Relaxed structures: MoTe2 on TiNBr

In the stack, the two sheets are strained by up to about 3% to share a cell.

The stack (Br12Mo8N12Te16Ti12), relaxed in r2SCAN+rVV10:
60
Lattice="6.8996 0 0 3.4498 12.0191 0 0 0 26.7363" pbc="T T F"
Br 3.45 2.004 7.042
Br 6.9 2.004 7.042
Br 3.45 6.01 7.042
Br 6.9 6.01 7.042
Br 3.45 10.015 7.042
Br 6.9 10.015 7.042
Ti 1.726 2.004 9.021
Ti 5.175 2.004 9.021
Ti 1.725 6.01 9.023
Ti 5.175 6.01 9.023
Ti 5.174 10.015 9.022
Ti 8.624 10.015 9.022
N 1.724 0 9.407
N 5.174 0 9.407
N 1.724 4.007 9.409
N 5.174 4.007 9.409
N 5.176 8.013 9.41
N 8.625 8.013 9.41
N 3.45 2.003 10.071
N 6.9 2.003 10.071
N 3.45 6.01 10.073
N 6.9 6.01 10.073
N 3.45 10.016 10.073
N 6.899 10.016 10.073
Ti 0.001 0.001 10.447
Ti 3.45 0.001 10.447
Ti 3.449 4.005 10.45
Ti 6.899 4.005 10.45
Ti 3.449 8.013 10.451
Ti 6.899 8.013 10.451
Br 1.72 0.009 12.438
Br 5.17 0.009 12.438
Br 1.722 3.997 12.443
Br 5.172 3.997 12.443
Br 5.182 8.013 12.448
Br 8.631 8.013 12.448
Te 3.759 2.172 16.1
Te 7.208 2.172 16.1
Te 2.037 5.184 16.113
Te 5.487 5.184 16.113
Te 3.756 8.182 16.113
Te 7.206 8.182 16.113
Te 5.488 11.179 16.117
Te 8.937 11.179 16.117
Mo 0.312 0.173 17.941
Mo 3.761 0.173 17.941
Mo 2.034 3.176 17.936
Mo 5.484 3.176 17.936
Mo 3.761 6.183 17.946
Mo 7.211 6.183 17.946
Mo 5.483 9.183 17.947
Mo 8.933 9.183 17.947
Te 3.76 2.174 19.767
Te 7.209 2.174 19.767
Te 2.035 5.175 19.77
Te 5.485 5.175 19.77
Te 3.759 8.182 19.774
Te 7.209 8.182 19.774
Te 5.485 11.188 19.77
Te 8.935 11.188 19.77
